La4Ga2SiGe5 (C2)

La4Ga2SiGe5 was built from La2GaSi3 (Imm2; itself a constructed crystal) by replacing 83.3% of the Si by Ge in an ordered pattern.

r2SCAN: meta-GGA DFT, gave the structure
HSE06: hybrid DFT, relaxed for itself
PBEsol: plane-wave DFT, relaxed for itself
SevenNet-0: machine-learned potential, relaxed for itself

Computing times, on virtual CPUs of a shared AMD EPYC server
Method | k-points | One run
r2SCAN | 6×6×6 | 2.8 min on 2 CPUs
PBEsol | 6×6×6 | 3 min on 1 CPU
HSE06 | 6×6×6 | 3.5 min on 12 CPUs
SevenNet-0 | n/a | under 1 s on 1 CPU
One run is the wall time to compute the 12-atom cell from scratch, at fixed geometry with those k-points, plus any analysis of its bands, orbitals and charges, which differs between methods.

A machine-learned potential finds that this structure, once disturbed, distorts and gains at least 8 meV per atom. HSE06 tends to make a metal's bands too wide and its moments too large, so a GGA is often nearer to measurement. The density of states is a broadened average over interpolated bands, and can be 20% or more from the value at the Fermi level itself.

The crystal is monoclinic, C2 (No. 5), with a = 6.289 Å, b = 14.262 Å, c = 6.289 Å, β = 91.5°. Its sites are Ge 4c (0.257, 0.8342, 0.242), 2b (0, 0.9119, 1/2), 2b (0, 0.0832, 1/2), 2a (0, 0.5796, 0); Si 2a (0, 0.4125, 0); Ga 4c (0.249, 0.6640, 0.250); La 4c (0.250, 0.2505, 1/4), 2b (0, 0.4957, 1/2), 2a (0, 0.9952, 0).

At 0 K, r2SCAN finds it unstable, with imaginary vibration at the zone centre (down to 28i cm⁻¹).

Method | Formation energy (eV/atom) | Volume per atom (Å³) | Density of states within 0.4 eV of E_F (states/eV per atom)
r2SCAN | −0.793 | 23.49 | 0.39
HSE06 | −0.790 | 23.34 | 0.33
PBEsol | −0.757 | 22.62 | 0.44
SevenNet-0 | −0.733 | 23.69 | n/a

It has no band gap in r2SCAN. It has none in HSE06 either.